Relaxed surfaces of Mo2S2Sb (P21/m)

Miller indices refer to the conventional cell with roughly a = 6.5 Å, b = 3.2 Å, c = 9.4 Å, beta = 105.4°. A slab's termination, or an adsorbate's site, needn't be the most stable one. Unless it was free, the lattice is the bulk crystal's, which may come from another functional.

A (10-1) slab (12 Mo, 12 S and 6 Sb atoms), relaxed in r2SCAN:
30
Lattice="3.203 0 0 0 9.9747 0 0 0 30.6932" pbc="T T F"
Sb 2.402 1.198 7.156
S 0.801 4.379 7.656
S 2.402 7.366 8.327
Mo 0.801 9.122 8.376
Mo 0.801 2.598 9.222
Mo 2.402 4.808 9.338
S 0.801 0.208 10.435
Mo 2.402 8.435 10.476
S 2.402 3.059 10.891
Sb 0.801 6.178 11.362
Sb 2.402 8.544 13.322
S 0.801 1.708 13.722
Mo 0.801 6.312 14.26
S 2.402 4.586 14.376
Mo 0.801 9.932 15.29
Mo 2.402 2.161 15.403
S 0.801 7.507 16.317
Mo 2.402 5.781 16.434
S 2.402 0.41 16.971
Sb 0.801 3.549 17.371
Sb 2.402 5.915 19.332
S 0.801 9.034 19.802
Mo 0.801 3.658 20.217
S 2.402 1.91 20.258
Mo 0.801 7.285 21.356
Mo 2.402 9.495 21.471
Mo 2.402 2.971 22.318
S 0.801 4.727 22.366
S 2.402 7.714 23.037
Sb 0.801 0.921 23.537

A (112) slab (20 Mo, 20 S and 10 Sb atoms), relaxed in r2SCAN:
50
Lattice="7.2968 0 0 0.5009 11.4464 0 0 0 26.0933" pbc="T T F"
S 1.779 9.122 7.053
S 5.849 0.944 8.105
Sb 2.327 1.16 8.166
Sb 2.243 4.562 8.365
Mo 1.766 7.261 8.41
Mo 7.248 2.762 8.549
S 5.929 4.665 8.566
Mo 4.524 2.77 8.834
Mo 2.943 9.715 8.949
S 7.116 7.547 9.583
S 3.635 7.573 9.697
S 4.855 10.489 10.33
Mo 5.725 0.945 10.466
Mo 0.31 5.411 10.513
Sb 1.168 10.696 10.57
Mo 2.994 0.861 11.016
Sb 0.793 2.637 11.033
Mo 1.7 7.797 11.02
S 4.385 2.804 11.129
S 5.66 5.756 11.811
S 2.203 5.666 11.896
S 3.406 8.716 12.721
Mo 4.825 10.604 12.715
Mo 6.123 3.708 12.901
Sb 7.096 8.86 12.869
Sb 6.593 0.856 13.224
Mo 0.269 6.008 13.192
S 2.986 0.999 13.372
Mo 2.068 10.558 13.379
S 4.189 4.05 14.197
S 0.732 3.959 14.283
S 2.007 6.911 14.964
Mo 4.692 1.919 15.074
Sb 5.598 7.078 15.06
Mo 3.397 8.855 15.077
Sb 5.725 10.466 15.524
Mo 6.082 4.304 15.58
Mo 0.666 8.77 15.627
S 2.038 10.673 15.763
S 2.757 2.143 16.396
S 6.573 2.169 16.511
Mo 3.448 0 17.144
Mo 1.867 6.946 17.259
S 0.462 5.05 17.527
Mo 6.441 6.953 17.544
Mo 4.626 2.455 17.684
Sb 4.149 5.153 17.728
Sb 4.065 8.555 17.927
S 0.543 8.771 17.988
S 4.612 0.593 19.04

A (101) slab (12 Mo, 12 S and 6 Sb atoms), relaxed in r2SCAN:
30
Lattice="3.203 0 0 0 12.9207 0 0 0 26.9889" pbc="T T F"
Sb 0.801 7.107 7.261
S 0.801 3.195 7.512
S 0.801 11.942 7.81
Mo 2.402 4.873 7.97
Mo 0.801 9.617 8.363
Mo 2.402 11.434 9.466
Mo 0.801 3.74 9.848
S 2.402 9.086 9.929
S 2.402 5.442 10.199
Sb 2.402 1.337 10.354
Sb 0.801 11.601 11.915
S 0.801 7.499 12.303
S 0.801 3.741 12.499
Mo 2.402 9.225 12.493
Mo 0.801 1.4 12.836
Mo 2.402 3.232 14.153
S 2.402 0.891 14.49
Mo 0.801 8.328 14.496
S 2.402 10.054 14.686
Sb 2.402 5.952 15.074
Sb 0.801 3.295 16.635
S 0.801 12.11 16.789
Mo 2.402 0.892 17.141
S 0.801 8.466 17.06
Mo 0.801 6.118 17.523
Mo 2.402 7.936 18.625
Mo 0.801 12.68 19.018
S 2.402 5.611 19.179
S 2.402 1.437 19.477
Sb 2.402 10.445 19.728

A (11-1) slab (16 Mo, 16 S and 8 Sb atoms), relaxed in r2SCAN:
40
Lattice="7.2968 0 0 3.5798 9.3102 0 0 0 25.3838" pbc="T T F"
S 2.999 1.828 6.88
Sb 6.598 1.226 7.011
S 6.12 4.856 7.794
Mo 4.38 3.355 8.118
Mo 4.292 0.477 8.363
S 2.646 4.906 8.406
Mo 1.63 0.806 8.581
Mo 4.604 6.022 9.094
Sb 10.322 8.39 9.157
S 6.366 8.198 9.365
S 1.531 2.414 10.19
Sb 5.229 2.099 10.267
Mo 3.231 4.292 10.627
Mo 2.876 0.609 11.024
S 5.208 5.449 11.237
S 8.665 5.579 11.276
Mo 7.452 1.012 11.527
Mo 3.325 6.702 11.981
S 5.083 8.587 12.406
Sb 8.799 8.815 12.359
Sb 3.75 2.658 13.024
S 7.466 2.886 12.978
Mo 1.928 4.77 13.403
Mo 1.518 1.151 13.857
S 3.885 5.893 14.107
S 7.342 6.023 14.147
Mo 6.093 1.553 14.36
Mo 9.318 7.18 14.757
Sb 3.74 0.063 15.116
S 3.721 9.058 15.194
S 6.184 3.275 16.019
Sb 2.227 3.082 16.227
Mo 7.946 5.45 16.29
Mo 7.339 1.356 16.803
Mo 4.678 1.685 17.02
S 2.607 6.566 16.978
Mo 8.169 8.118 17.266
S 6.43 6.616 17.59
Sb 2.371 0.937 18.373
S 5.971 0.335 18.503

A (013) slab (20 Mo, 20 S and 10 Sb atoms), relaxed in r2SCAN:
50
Lattice="6.5562 0 0 -2.572 13.2647 0 0 0 24.8075" pbc="T T F"
Sb -0.913 5.48 6.983
S 3.935 9.744 7.151
S 3.704 1.009 7.259
Mo 4.407 3.193 7.727
Mo 4.9 7.847 7.976
Sb -2.062 13.161 8.433
S 0.437 8.554 8.621
Mo -0.95 10.475 8.569
S 2.754 4.369 8.684
Mo 2.221 2.051 8.794
S 1.098 11.647 9.389
Mo 4.421 0.626 9.499
Sb -0.321 2.974 9.606
S 3.521 7.382 9.752
Mo 4.805 5.398 10.009
Mo -0.867 8.028 10.519
S 0.413 6.054 10.698
Sb 4.343 10.611 10.822
Mo -0.39 12.832 10.815
S 2.96 1.805 10.956
Sb 6.187 0.452 11.715
S 1.085 9.217 11.734
Mo 1.819 11.48 11.675
S 3.514 4.942 11.908
Mo 4.878 3.01 12.192
Mo -0.894 5.614 12.616
S 0.471 3.682 12.9
Sb 4.353 8.173 13.093
Mo -0.407 10.409 13.133
S 0.327 12.672 13.073
S 1.024 6.819 13.851
Mo 1.802 9.057 13.992
Sb 3.625 11.278 13.985
S 3.571 2.57 14.11
Mo 4.852 0.596 14.288
Mo 5.735 3.226 14.798
S 0.463 1.242 15.056
Sb 4.305 5.65 15.201
Mo -0.437 7.998 15.309
S 0.314 10.242 15.418
Mo 1.763 6.573 16.014
S 1.231 4.255 16.124
S 3.548 0.07 16.187
Mo 2.362 11.414 16.238
Sb 3.474 8.728 16.375
Mo 5.64 0.778 16.831
Mo -0.423 5.431 17.081
S 0.28 7.616 17.548
S 4.034 12.145 17.657
Sb 4.897 3.145 17.824

A (001) slab (8 Mo, 8 S and 4 Sb atoms), relaxed in r2SCAN with the first 8 atoms held:
20
Lattice="3.203 0 0 0 6.5562 0 0 0 31.0535" pbc="T T F"
Mo 2.402 4.884 12.555
S 2.402 0.462 13.538
S 0.801 3.522 13.636
Mo 0.801 5.656 14.619
S 0.801 1.01 16.434
Sb 2.402 4.388 16.685
Mo 2.402 1.81 17.969
Mo 0.801 6.158 18.35
S 0.801 3.685 7.365
Sb 2.402 0.402 7.63
Mo 2.402 4.365 8.954
Mo 0.801 2.193 9.261
Sb 0.801 6.188 10.488
S 2.402 2.907 10.835
Sb 0.801 3.576 19.629
S 2.402 0.406 19.885
Mo 2.402 2.293 21.704
S 0.801 0.907 22.77
S 2.402 4.44 22.793
Mo 0.801 3.012 23.679

A (211) slab (20 Mo, 20 S and 10 Sb atoms), relaxed in r2SCAN:
50
Lattice="9.1662 0 0 0.3988 10.0168 0 0 0 26.1821" pbc="T T F"
S 2.388 6.411 7.291
Sb 3.822 9.926 7.955
S 7.25 2.912 8.708
Mo 1.697 4.926 8.899
Mo 5.6 1.22 8.972
S 7.071 9.176 8.97
Sb 1.621 2.168 9.333
Mo 3.121 7.306 9.281
Mo 8.209 0.881 9.356
S 8.772 5.778 9.355
Sb 1.242 8.912 10.058
S 3.177 5.334 10.599
Mo 3.272 0.225 10.829
Mo 8.533 3.913 10.802
S 4.913 1.933 11.041
S 4.731 8.135 10.971
Mo 1.045 6.111 11.218
Mo 6.376 9.794 11.157
S 6.466 4.817 11.421
Sb 8.379 1.304 11.97
Sb 8.182 7.847 12.204
S 0.904 4.197 12.581
S 2.655 0.953 13.003
Mo 6.266 3.035 12.973
Mo 1.359 9.324 13.033
Mo 4.128 8.839 13.149
Mo 7.989 5.112 13.209
S 2.433 7.193 13.18
S 4.184 3.949 13.601
Sb 6.073 0.3 13.978
Sb 5.876 6.843 14.212
S 7.789 3.329 14.761
Mo 4.043 2.035 14.964
Mo 8.277 8.369 15.025
S 9.342 6.214 15.141
S 0.357 0.012 15.211
Mo 5.721 4.233 15.38
Mo 1.816 7.922 15.353
S 1.911 2.813 15.583
Sb 4.245 9.251 16.124
S 5.483 2.369 16.827
Sb 3.467 5.978 16.849
Mo 6.045 7.266 16.826
Mo 1.967 0.841 16.901
Mo 8.654 6.927 17.21
S 7.582 8.987 17.212
Mo 3.391 3.22 17.283
S 7.005 5.234 17.475
Sb 1.665 8.238 18.227
S 2.7 1.735 18.891

A (20-3) slab (20 Mo, 20 S and 10 Sb atoms), relaxed in r2SCAN with the first 21 atoms held:
50
Lattice="3.203 0 0 0 23.3547 0 0 0 28.8648" pbc="T T F"
Mo 0.801 11.371 12.135
Mo 2.402 7.063 12.174
S 2.402 16.077 12.447
Sb 2.402 20.181 12.424
Sb 0.801 4.658 12.525
S 0.801 8.762 12.502
Mo 2.402 13.467 12.814
Mo 0.801 17.776 12.775
S 0.801 23.107 13.642
S 2.402 11.37 13.874
Mo 2.402 16.701 14.741
Mo 0.801 21.01 14.702
S 2.402 2.361 15.014
Sb 2.402 6.465 14.991
Sb 0.801 14.297 15.092
S 0.801 18.4 15.069
Mo 0.801 4.06 15.342
Mo 2.402 23.106 15.381
S 0.801 9.391 16.209
S 2.402 21.009 16.441
Mo 0.801 7.294 17.269
Sb 2.402 1.047 7.2
S 2.402 20.52 7.281
Mo 0.801 22.141 7.886
S 0.801 3.897 8.485
Mo 0.801 1.79 9.571
Sb 2.402 10.588 9.724
Mo 2.402 20.878 9.675
S 2.402 6.562 9.832
Sb 0.801 18.464 9.954
Mo 2.402 3.894 10.221
S 0.801 22.549 10.179
Mo 0.801 8.255 10.276
S 0.801 13.48 11.073
S 2.402 1.818 11.3
Mo 2.402 2.889 17.24
S 2.402 11.961 17.398
Sb 2.402 16.043 17.58
S 0.801 4.586 17.677
Sb 0.801 0.55 17.788
Mo 0.801 13.642 17.84
Mo 2.402 9.396 17.949
S 2.402 7.272 19.003
S 0.801 18.923 19.058
Mo 2.402 12.378 19.67
Mo 0.801 16.68 19.935
S 0.801 14.041 20.2
Sb 0.801 10.109 20.334
Mo 2.402 18.632 20.715
S 2.402 16.544 21.686

A (10-2) slab (12 Mo, 12 S and 6 Sb atoms), relaxed in r2SCAN with the first 12 atoms held:
30
Lattice="3.203 0 0 0 13.9542 0 0 0 28.0057" pbc="T T F"
S 0.801 12.315 11.586
S 0.801 7.426 12.123
Mo 0.801 10.059 12.242
Mo 2.402 11.994 13.295
S 2.402 0.673 13.414
Mo 0.801 2.283 14.049
S 2.402 9.738 13.951
Sb 2.402 4.711 14.147
Sb 0.801 12.391 15.687
Mo 2.402 0.864 15.785
S 0.801 7.363 15.883
S 0.801 2.474 16.419
S 0.801 3.58 7.219
Mo 0.801 1.364 7.846
Mo 2.402 3.166 8.928
S 2.402 5.808 9.086
S 2.402 0.813 9.435
Sb 2.402 9.766 9.73
Mo 0.801 7.377 9.844
Sb 0.801 3.419 11.362
Mo 2.402 5.825 11.475
Mo 0.801 5.12 16.568
S 2.402 9.698 17.489
Mo 2.402 7.061 17.586
S 2.402 4.79 18.27
Mo 0.801 11.245 18.283
Sb 2.402 13.665 18.441
Mo 2.402 9.68 19.816
Sb 0.801 7.333 20.066
S 0.801 11.165 20.705

A (10-3) slab (16 Mo, 16 S and 8 Sb atoms), relaxed in r2SCAN with the first 20 atoms held:
40
Lattice="3.203 0 0 0 19.3885 0 0 0 29.4808" pbc="T T F"
Sb 2.402 2.384 11.991
Sb 0.801 15.313 12.102
Mo 2.402 17.659 12.736
Mo 2.402 9.675 12.775
S 2.402 7.33 12.914
S 2.402 12.216 13.474
S 0.801 19.088 13.711
S 0.801 4.586 14.272
Mo 0.801 2.241 14.411
Mo 0.801 13.645 14.45
Sb 2.402 15.991 15.083
Sb 0.801 9.532 15.195
Mo 2.402 11.878 15.828
Mo 2.402 3.894 15.867
S 2.402 1.549 16.006
S 2.402 6.435 16.567
S 0.801 13.307 16.804
S 0.801 18.193 17.364
Mo 0.801 7.864 17.542
Mo 0.801 15.848 17.503
S 2.402 4.712 7.384
Mo 0.801 5.963 8.58
Sb 2.402 8.308 8.855
Sb 0.801 1.773 9.054
Mo 2.402 4.097 9.726
S 2.402 18.067 10.348
S 0.801 5.427 10.844
S 0.801 10.38 11.186
Mo 0.801 8.016 11.331
Mo 0.801 0.047 11.395
Sb 2.402 10.182 18.197
Sb 0.801 3.628 18.382
Mo 2.402 5.985 18.797
Mo 2.402 17.447 18.864
S 2.402 15.159 19.115
S 0.801 7.352 19.874
Mo 0.801 9.874 20.626
S 0.801 12.287 20.679
Mo 2.402 11.379 22.096
S 2.402 9.08 22.194

A (102) slab (16 Mo, 16 S and 8 Sb atoms), relaxed in r2SCAN with the first 15 atoms held:
40
Lattice="3.203 0 0 0 18.1555 0 0 0 28.5603" pbc="T T F"
Mo 2.402 3.882 12.321
Sb 2.402 6.755 12.51
Mo 2.402 14.928 12.495
S 0.801 13.207 12.742
S 2.402 1.7 13.266
S 0.801 9.628 13.894
S 2.402 16.276 14.419
Sb 0.801 4.572 14.65
Mo 0.801 14.555 14.666
Mo 0.801 7.446 14.84
Mo 2.402 9.546 15.623
Mo 2.402 2.436 15.797
Sb 2.402 12.419 15.812
S 0.801 0.715 16.044
S 2.402 7.364 16.568
S 0.801 16.278 7.395
Sb 0.801 11.433 7.954
Mo 0.801 14.133 8.455
Mo 2.402 16.158 9.126
Mo 2.402 9.48 9.246
Sb 2.402 0.944 9.271
S 0.801 7.74 9.264
S 2.402 13.982 10.1
S 0.801 4.009 10.597
S 2.402 10.645 11.229
Mo 0.801 8.91 11.359
Sb 0.801 17.102 11.353
Mo 0.801 1.807 11.542
S 0.801 15.429 17.085
S 2.402 3.638 17.873
Sb 0.801 10.332 17.932
Mo 0.801 1.902 17.974
Mo 0.801 13.277 18.122
Mo 2.402 15.328 18.733
Mo 2.402 8.197 19.1
Sb 2.402 18.046 19.208
S 0.801 6.466 19.368
S 2.402 13.217 19.854
S 2.402 9.569 21.088
Mo 0.801 7.886 21.174

A (103) slab (20 Mo, 20 S and 10 Sb atoms), relaxed in r2SCAN with the first 25 atoms held:
50
Lattice="3.203 0 0 0 24.0472 0 0 0 29.6264" pbc="T T F"
S 2.402 16.691 11.882
S 0.801 10.033 12.276
Mo 0.801 15.02 12.364
S 2.402 2.094 12.743
Mo 2.402 21.155 12.655
S 0.801 19.484 13.136
Mo 0.801 8.002 13.512
Sb 0.801 5.13 13.719
Sb 2.402 13.062 13.793
Mo 2.402 10.189 14
S 2.402 22.754 14.376
S 0.801 16.097 14.769
Mo 0.801 21.084 14.857
Mo 2.402 3.171 15.148
S 2.402 8.158 15.236
S 0.801 1.5 15.63
Mo 0.801 14.065 16.006
Sb 0.801 11.193 16.212
Sb 2.402 19.125 16.286
Mo 2.402 16.253 16.493
S 2.402 4.771 16.869
S 0.801 22.16 17.263
Mo 0.801 3.1 17.35
Mo 2.402 9.235 17.641
S 2.402 14.222 17.729
S 0.801 21.725 7.427
Sb 0.801 16.998 8.618
Mo 0.801 19.75 8.778
Sb 2.402 0.753 8.889
Mo 2.402 21.858 9.157
S 0.801 3.997 9.782
Mo 2.402 15.214 10.152
S 2.402 19.843 10.427
S 0.801 13.509 10.493
Mo 0.801 1.933 11.023
Sb 0.801 23.128 11.222
Sb 2.402 6.962 11.333
Mo 2.402 4.091 11.509
S 0.801 7.553 18.12
Mo 0.801 20.236 18.573
Sb 0.801 17.32 18.687
Sb 2.402 1.183 18.837
Mo 2.402 22.4 18.876
S 2.402 10.836 19.446
Mo 0.801 9.18 19.739
Mo 2.402 15.374 20.141
S 2.402 20.463 20.287
S 0.801 13.699 20.653
S 2.402 17.015 21.911
Mo 0.801 15.362 22.239
